Relaxed structures: CsNa2H2F

One point defect at a time was put into CsNa2H2F: H vacancy; F vacancy; Na vacancy. The perfect cell has 30 atoms. Its lattice was held, and the atoms relaxed.

CsNa2H2F (Immm), relaxed in r2SCAN:
{"group": "Immm", "cell": {"a": 4.146, "b": 4.58, "c": 11.749}, "sites": [["Cs", "2a", 0, 0, 0], ["F", "2c", 0, 0, 0.5], ["H", "4j", 0, 0.5, 0.2747], ["Na", "4i", 0, 0, 0.3116]]}

CsNa2H2F (Immm), relaxed in r2SCAN+D4:
{"group": "Immm", "cell": {"a": 4.137, "b": 4.566, "c": 11.706}, "sites": [["Cs", "2a", 0, 0, 0], ["F", "2c", 0, 0, 0.5], ["H", "4j", 0, 0.5, 0.2743], ["Na", "4i", 0, 0, 0.3114]]}

A neutral H vacancy in CsNa2H2F (Immm), 30-atom cell, spin-polarized, relaxed in r2SCAN:
29
Lattice="-6.219 2.2901 -5.8747 6.219 -2.2901 -5.8747 -8.292 -4.5802 0" pbc="T T T"
Na -6.205 -2.297 -9.526
Na -2.074 -2.228 -9.546
H -6.226 -4.581 -9.088
H -2.078 0.018 -9.085
H -8.292 -2.29 -8.538
H -4.13 -2.295 -8.517
H -0.009 -2.294 -8.529
Na -8.292 -4.578 -8.087
Na -4.187 -4.584 -8.055
Na -4.146 0 -8.079
Cs -2.072 -6.853 -5.865
F -4.201 -4.579 -5.85
F 0.055 -4.581 -5.85
Cs -10.378 -2.303 -5.913
Cs -6.206 -2.278 -5.913
Cs -2.074 -2.308 -5.865
Cs 2.073 -2.29 -5.872
F -8.291 0.016 -5.879
F -4.146 0 -5.871
F -0.001 -0.016 -5.879
Na -4.16 -4.573 -3.651
Na 0.001 -0.062 -3.671
Na -4.146 0 -3.662
H -4.139 -2.289 -3.213
H 0.005 -2.308 -3.211
H -2.064 0.004 -2.654
H -6.235 -4.575 -2.642
Na -6.178 -2.286 -2.181
Na -2.073 -2.292 -2.212

A neutral H vacancy in CsNa2H2F (Immm), 30-atom cell, spin-polarized, relaxed in PBEsol:
29
Lattice="-6.0299 2.3045 -5.9305 6.0299 -2.3045 -5.9305 -8.0399 -4.6091 0" pbc="T T T"
Na -6.015 -2.312 -9.628
Na -2.007 -2.242 -9.64
H -6.036 -4.61 -9.289
H -2.014 0.017 -9.284
H -8.04 -2.305 -8.516
H -4.004 -2.308 -8.493
H -0.005 -2.306 -8.495
Na -8.038 -4.604 -8.159
Na -4.02 0 -8.153
Na -4.064 -4.614 -8.129
Cs -10.069 -2.318 -5.98
Cs -6.01 -2.291 -5.98
Cs -2.011 -6.89 -5.937
F -4.076 -4.608 -5.911
F 0.056 -4.61 -5.911
Cs -2.009 -2.328 -5.937
Cs 2.01 -2.305 -5.927
F -8.037 0 -5.932
F -4.02 0 -5.931
F -0.003 0 -5.932
Na -4.035 -4.601 -3.698
Na -0.003 -0.062 -3.71
Na -4.02 0 -3.706
H -4.014 -2.304 -3.359
H 0.004 -2.322 -3.354
H -6.045 -4.606 -2.563
H -2.005 0.001 -2.564
Na -5.985 -2.299 -2.199
Na -2.012 -2.31 -2.229

A neutral H vacancy in CsNa2H2F (Immm), 30-atom cell, spin-polarized, relaxed in r2SCAN+D4:
29
Lattice="-6.206 2.2828 -5.8532 6.206 -2.2828 -5.8532 -8.2746 -4.5655 0" pbc="T T T"
Na -6.192 -2.29 -9.489
Na -2.069 -2.222 -9.51
H -6.212 -4.567 -9.048
H -2.074 0.018 -9.047
H -8.275 -2.283 -8.513
H -4.12 -2.29 -8.491
H -0.01 -2.288 -8.504
Na -8.275 -4.564 -8.059
Na -4.137 0 -8.051
Na -4.175 -4.57 -8.028
Cs -10.356 -2.295 -5.89
Cs -6.193 -2.271 -5.89
Cs 2.069 -2.283 -5.852
F -8.274 0.015 -5.858
F -0.001 -0.015 -5.858
Cs -2.066 -6.832 -5.841
F -4.191 -4.565 -5.829
F 0.053 -4.566 -5.829
Cs -2.071 -2.299 -5.841
F -4.137 0 -5.849
Na 0.001 -0.06 -3.656
Na -4.151 -4.559 -3.636
Na -4.137 0 -3.646
H -4.131 -2.281 -3.195
H 0.006 -2.301 -3.194
H -2.059 0.005 -2.651
H -6.224 -4.558 -2.637
Na -6.169 -2.278 -2.175
Na -2.068 -2.285 -2.206

A neutral F vacancy in CsNa2H2F (Immm), 30-atom cell, spin-polarized, relaxed in r2SCAN:
{"group": "C2/m", "cell": {"a": 13.255, "b": 11.749, "c": 9.473, "beta": 130.87}, "sites": [["Cs", "2b", 0, 0.5, 0], ["Cs", "4i", 0.1088, 0, 0.4224], ["Cs", "4i", 0.1861, 0.5, 0.7888], ["F", "4i", 0.1044, 0.5, 0.4033], ["F", "4i", 0.1993, 0, 0.8044], ["H", "4h", 0, 0.2269, 0.5], ["H", "8j", 0.0993, 0.2805, 0.8982], ["H", "8j", 0.2009, 0.2312, 0.2994], ["Na", "4g", 0, 0.1945, 0], ["Na", "8j", 0.1018, 0.3109, 0.4021], ["Na", "8j", 0.1987, 0.1882, 0.8033]]}

A neutral F vacancy in CsNa2H2F (Immm), 30-atom cell, spin-polarized, relaxed in PBEsol:
{"group": "C2/m", "cell": {"a": 12.911, "b": 11.861, "c": 9.267, "beta": 129.26}, "sites": [["Cs", "2c", 0, 0, 0.5], ["Cs", "4i", 0.1097, 0.5, 0.9229], ["Cs", "4i", 0.1861, 0, 0.288], ["F", "4i", 0.1036, 0, 0.9021], ["F", "4i", 0.2004, 0.5, 0.3038], ["H", "4g", 0, 0.2821, 0], ["H", "8j", 0.0993, 0.2117, 0.3984], ["H", "8j", 0.2009, 0.2798, 0.7993], ["Na", "4h", 0, 0.3062, 0.5], ["Na", "8j", 0.1015, 0.1891, 0.9014], ["Na", "8j", 0.1986, 0.3124, 0.3036]]}

A neutral F vacancy in CsNa2H2F (Immm), 30-atom cell, spin-polarized, relaxed in r2SCAN+D4:
{"group": "C2/m", "cell": {"a": 13.225, "b": 11.706, "c": 9.451, "beta": 130.92}, "sites": [["Cs", "2b", 0, 0.5, 0], ["Cs", "4i", 0.1083, 0, 0.4216], ["Cs", "4i", 0.1863, 0.5, 0.7889], ["F", "4i", 0.1043, 0.5, 0.403], ["F", "4i", 0.1992, 0, 0.8045], ["H", "4h", 0, 0.2273, 0.5], ["H", "8j", 0.0993, 0.2798, 0.8983], ["H", "8j", 0.2009, 0.2309, 0.2995], ["Na", "4g", 0, 0.1938, 0], ["Na", "8j", 0.1018, 0.3108, 0.4018], ["Na", "8j", 0.1989, 0.1884, 0.8033]]}

A neutral Na vacancy in CsNa2H2F (Immm), 30-atom cell, spin-polarized, relaxed in r2SCAN:
29
Lattice="-6.219 2.2901 -5.8747 6.219 -2.2901 -5.8747 -8.292 -4.5802 0" pbc="T T T"
Na -6.211 -2.325 -9.568
Na -2.056 -2.322 -9.566
H -6.429 -4.578 -9.246
H -2.072 -0.011 -8.986
H -4.151 -2.114 -8.756
H -8.263 -2.279 -8.498
H 0 -2.29 -8.506
Na -4.145 0.035 -8.052
Na -0.033 -0.008 -8.062
Cs -2.174 -6.743 -5.967
Cs -6.118 -2.418 -5.967
F -0.013 -4.554 -5.879
Cs -2.15 -2.38 -5.919
Cs 2.15 -2.201 -5.919
F -8.282 0.048 -5.877
F -4.156 -0.048 -5.877
F 0.013 -0.027 -5.879
F -4.146 -4.58 -5.631
Cs -10.365 -2.29 -5.614
Na -8.3 -4.545 -3.693
Na -4.163 0.032 -3.692
Na -4.146 -4.58 -3.496
H -8.082 -2.292 -3.371
H 0 -2.29 -3.156
H -4.147 -2.279 -3.112
H -2.068 -0.176 -2.882
H -6.248 -4.591 -2.623
Na -6.186 -2.282 -2.187
Na -2.074 -2.325 -2.178

A neutral Na vacancy in CsNa2H2F (Immm), 30-atom cell, spin-polarized, relaxed in PBEsol:
29
Lattice="-6.0299 2.3045 -5.9305 6.0299 -2.3045 -5.9305 -8.0399 -4.6091 0" pbc="T T T"
Na -6.008 -2.346 -9.661
Na -2.003 -2.345 -9.661
H -6.267 -4.605 -9.453
H -2.014 -0.004 -9.183
H -4.019 -2.156 -8.686
H -8.008 -2.296 -8.479
H 0 -2.305 -8.496
Na -4.025 0.025 -8.118
Na -0.03 -0.011 -8.135
Cs -2.117 -6.781 -6.021
Cs -5.923 -2.437 -6.021
Cs -2.077 -2.4 -5.965
Cs 2.077 -2.209 -5.965
F -0.002 -4.585 -5.936
F -4.001 -0.055 -5.929
F 0.002 -0.024 -5.936
F -8.059 0.055 -5.929
F -4.02 -4.609 -5.688
Cs -10.05 -2.305 -5.716
Na -8.062 -4.567 -3.731
Na -4.027 0.04 -3.731
Na -4.02 -4.609 -3.547
H -7.803 -2.308 -3.522
H -4.016 -2.3 -3.253
H 0 -2.305 -3.298
H -2.011 -0.149 -2.755
H -6.062 -4.617 -2.548
Na -6 -2.293 -2.204
Na -2.005 -2.329 -2.187

A neutral Na vacancy in CsNa2H2F (Immm), 30-atom cell, spin-polarized, relaxed in r2SCAN+D4:
29
Lattice="-6.206 2.2828 -5.8532 6.206 -2.2828 -5.8532 -8.2746 -4.5655 0" pbc="T T T"
Na -6.195 -2.318 -9.53
Na -2.053 -2.317 -9.529
H -6.407 -4.563 -9.198
H -2.068 -0.012 -8.953
H -4.141 -2.111 -8.722
H -8.247 -2.273 -8.473
H 0 -2.283 -8.482
Na -4.136 0.036 -8.026
Na -0.033 -0.008 -8.034
Cs -2.167 -6.724 -5.945
F -0.008 -4.539 -5.857
Cs -6.108 -2.407 -5.945
Cs -2.146 -2.373 -5.901
Cs 2.146 -2.193 -5.901
F -8.262 0.042 -5.855
F -4.15 -0.042 -5.855
F 0.008 -0.027 -5.857
F -4.137 -4.566 -5.618
Cs -10.343 -2.283 -5.594
Na -8.285 -4.53 -3.677
Na -4.153 0.034 -3.675
Na -4.137 -4.566 -3.486
H -8.074 -2.285 -3.345
H -4.138 -2.27 -3.1
H 0 -2.283 -3.141
H -2.065 -0.172 -2.869
H -6.234 -4.575 -2.62
Na -6.173 -2.275 -2.181
Na -2.07 -2.319 -2.173
